Relaxed point defects in Pt3ZnSi5 (C2/c)

Each is one defect in a periodic cell, named by the atoms that it adds and removes. Nearby atoms may have rearranged, and its site needn't be the most stable one. Unless it was free, the lattice is the bulk crystal's, which may come from another functional.

One Pt vacancy (Pt23Si40Zn8), relaxed in r2SCAN:
71
Lattice="2.5322 5.7709 -7.6676 2.5322 -5.7709 -7.6676 -15.5285 0 7.7371" pbc="T T T"
Pt 0.007 -0.107 -12.67
Si 1.863 1.426 -12.07
Si -0.772 -1.476 -10.774
Pt 1.207 -2.865 -10.186
Zn -3.36 -1.299 -9.559
Zn 3.179 1.497 -9.645
Pt -1.287 0.08 -8.892
Si 0.646 1.453 -8.323
Si 0.727 -4.404 -8.223
Si 0.587 -1.423 -8.242
Pt 2.532 0 -7.668
Si -2.013 -1.466 -7.059
Si -8.583 1.358 -6.998
Si -2.033 1.47 -6.986
Si -2.008 4.303 -7.032
Si -2.088 -4.344 -6.944
Pt -0.134 -2.955 -6.392
Pt -6.655 -0.096 -6.391
Pt -0.058 2.849 -6.394
Zn 2.015 4.554 -6.15
Si 1.937 -4.371 -5.889
Si -4.604 -1.434 -5.725
Zn -4.62 1.324 -5.722
Si 1.883 1.414 -5.72
Si -4.589 4.332 -5.701
Pt -2.549 -0.052 -5.088
Pt -9.074 2.787 -5.037
Si -0.633 -1.454 -4.492
Si -0.596 4.276 -4.45
Si -7.2 -1.466 -4.392
Si -7.12 1.415 -4.44
Si -0.665 1.448 -4.421
Si -7.18 4.289 -4.387
Pt -11.684 -0.04 -3.859
Pt -5.243 -2.872 -3.813
Pt -5.221 2.872 -3.785
Pt 1.22 0.04 -3.739
Si -3.284 -4.289 -3.212
Si -9.799 -1.448 -3.177
Si -3.344 -1.415 -3.158
Si -3.265 1.466 -3.206
Si -9.832 1.454 -3.106
Pt -1.39 -2.787 -2.561
Pt -7.915 0.052 -2.51
Si -5.875 -4.332 -1.897
Si -12.347 -1.414 -1.878
Zn -5.844 -1.324 -1.876
Si -5.86 1.434 -1.874
Si -12.401 4.371 -1.709
Zn -12.479 -4.554 -1.448
Pt -10.406 -2.849 -1.204
Pt -3.809 0.096 -1.207
Pt -10.33 2.955 -1.206
Si -8.376 4.344 -0.654
Si -8.456 -4.303 -0.566
Si -8.431 -1.47 -0.612
Si -1.881 -1.358 -0.6
Si -8.451 1.466 -0.539
Pt -6.498 -2.885 0.035
Pt -6.498 2.885 0.035
Si -11.051 1.423 0.644
Si -11.191 4.404 0.625
Si -11.11 -1.453 0.725
Pt -9.177 -0.08 1.294
Zn -13.643 -1.497 2.047
Zn -7.104 1.299 1.961
Pt -11.671 2.865 2.588
Si -9.692 1.476 3.176
Si -12.327 -1.426 4.472
Si -12.4 1.495 4.52
Pt -10.471 0.107 5.071

One Zn vacancy (Pt24Si40Zn7), relaxed in r2SCAN:
71
Lattice="2.5322 5.7709 -7.6676 2.5322 -5.7709 -7.6676 -15.5285 0 7.7371" pbc="T T T"
Si 4.431 1.407 -13.418
Pt -0.009 -0.055 -12.728
Si 1.886 1.422 -12.072
Pt 3.787 -0.033 -11.467
Si 3.147 -1.468 -9.548
Zn -3.333 -1.335 -9.55
Pt -1.299 0.071 -8.892
Si 0.678 -4.307 -8.308
Si -5.862 -1.435 -8.282
Si 0.646 1.417 -8.289
Si 0.576 4.347 -8.256
Si 0.595 -1.447 -8.244
Si -5.914 1.461 -8.226
Pt 2.544 5.738 -7.702
Pt -3.939 -2.879 -7.613
Si -2.032 -4.306 -6.956
Si -1.98 -1.462 -7.029
Si -2.094 1.429 -6.979
Pt -0.058 -2.949 -6.381
Pt -6.657 -0.055 -6.372
Pt -0.15 2.812 -6.413
Si 1.899 1.438 -5.751
Zn 1.899 4.219 -5.751
Si -4.612 -1.433 -5.715
Zn -4.595 1.331 -5.729
Pt -9.139 2.821 -5.051
Pt -9.047 -2.959 -5.019
Pt -2.573 -0.089 -5.047
Si -0.627 -1.487 -4.483
Si -7.166 1.465 -4.476
Si -0.629 4.307 -4.49
Si -7.176 -1.455 -4.377
Si -0.671 1.385 -4.444
Si -7.218 4.308 -4.403
Pt 1.287 -0.075 -3.919
Pt -5.222 -2.872 -3.783
Pt -5.259 2.892 -3.819
Si -3.284 -4.31 -3.206
Si -9.774 -1.424 -3.176
Si -3.301 1.472 -3.23
Si -3.32 -1.43 -3.114
Si -9.876 1.464 -3.124
Si -3.336 4.336 -3.15
Pt -7.917 0.12 -2.558
Pt -1.398 2.936 -2.595
Pt -7.899 -5.7 -2.54
Pt -1.388 -2.847 -2.547
Zn 0.641 1.49 -1.988
Si -5.865 -4.328 -1.882
Zn -5.865 -1.285 -1.882
Si -5.865 1.46 -1.882
Zn -12.371 1.49 -1.776
Pt -10.342 -2.847 -1.218
Pt -3.813 0.12 -1.207
Pt -10.332 2.936 -1.17
Si -8.41 -1.43 -0.65
Si -8.429 1.472 -0.534
Pt -6.508 -2.872 0.019
Pt -13.017 -0.075 0.155
Si -11.084 -4.349 0.64
Si -4.554 -1.455 0.613
Si -11.103 -1.487 0.719
Si -11.059 1.385 0.68
Si -11.101 4.307 0.725
Pt -9.157 -0.089 1.283
Si -7.118 -1.433 1.95
Zn -7.135 1.331 1.965
Si -9.636 1.429 3.215
Si -12.326 -1.447 4.479
Si -12.377 1.417 4.525
Si -14.877 -1.468 5.784

One Si vacancy (Pt24Si39Zn8), relaxed in r2SCAN:
71
Lattice="2.5322 5.7709 -7.6676 2.5322 -5.7709 -7.6676 -15.5285 0 7.7371" pbc="T T T"
Si 1.865 1.415 -12.093
Pt 3.741 -0.057 -11.524
Si -0.805 -1.42 -10.802
Pt 1.134 -2.807 -10.226
Zn 3.158 -4.221 -9.569
Zn -3.323 -1.32 -9.55
Pt -1.29 0.101 -8.893
Si 0.661 -4.329 -8.293
Si 0.669 1.456 -8.321
Si 0.59 4.342 -8.263
Si 0.59 -1.417 -8.245
Si -5.92 1.461 -8.217
Pt -3.953 -2.885 -7.634
Si -2.014 -1.454 -7.058
Si -8.524 1.399 -6.993
Si -2.089 1.448 -6.983
Pt -0.14 -2.962 -6.411
Pt -6.643 -0.121 -6.407
Pt -0.129 2.813 -6.401
Si -4.6 -1.448 -5.731
Zn -4.633 1.334 -5.736
Si -11.08 1.415 -5.622
Pt -2.583 -0.068 -5.07
Pt -2.565 5.691 -5.069
Pt -9.038 2.775 -5.008
Si -0.639 -1.446 -4.495
Si -7.111 1.418 -4.458
Si -0.651 4.301 -4.484
Si -7.201 -1.451 -4.375
Si -0.689 1.418 -4.414
Si -7.189 4.281 -4.358
Pt -5.233 -2.874 -3.809
Pt 1.26 0.007 -3.829
Pt -5.205 2.893 -3.804
Si -3.277 -4.299 -3.233
Si -9.79 -1.374 -3.172
Si -3.327 -1.429 -3.152
Si -3.28 1.47 -3.214
Si -9.846 -4.316 -3.097
Pt -1.382 -2.812 -2.582
Pt -7.9 0.107 -2.554
Pt -7.898 -5.676 -2.55
Si -5.863 -4.32 -1.89
Zn -5.875 -1.311 -1.903
Zn -12.314 1.525 -1.86
Si -5.877 1.46 -1.896
Si -12.335 4.311 -1.856
Si -12.351 -1.443 -1.849
Pt -10.341 -2.815 -1.156
Pt -3.833 0.083 -1.229
Pt -10.325 2.981 -1.149
Si -8.406 -1.401 -0.66
Si -8.371 4.331 -0.653
Si -8.466 1.456 -0.573
Pt -6.512 -2.865 0.009
Pt -12.983 -0.028 0.094
Pt -12.984 5.742 0.068
Si -4.554 -1.467 0.61
Si -11.031 1.415 0.64
Si -4.609 1.431 0.686
Si -11.106 4.287 0.73
Si -11.124 -1.503 0.781
Pt -9.19 -0.124 1.306
Si -7.135 -1.447 1.946
Zn -7.158 1.32 1.923
Zn -13.615 -1.597 2.025
Si -13.618 1.431 1.987
Zn -13.606 4.197 1.986
Pt -11.581 2.788 2.653
Si -9.641 1.42 3.2
Si -12.316 -1.475 4.499
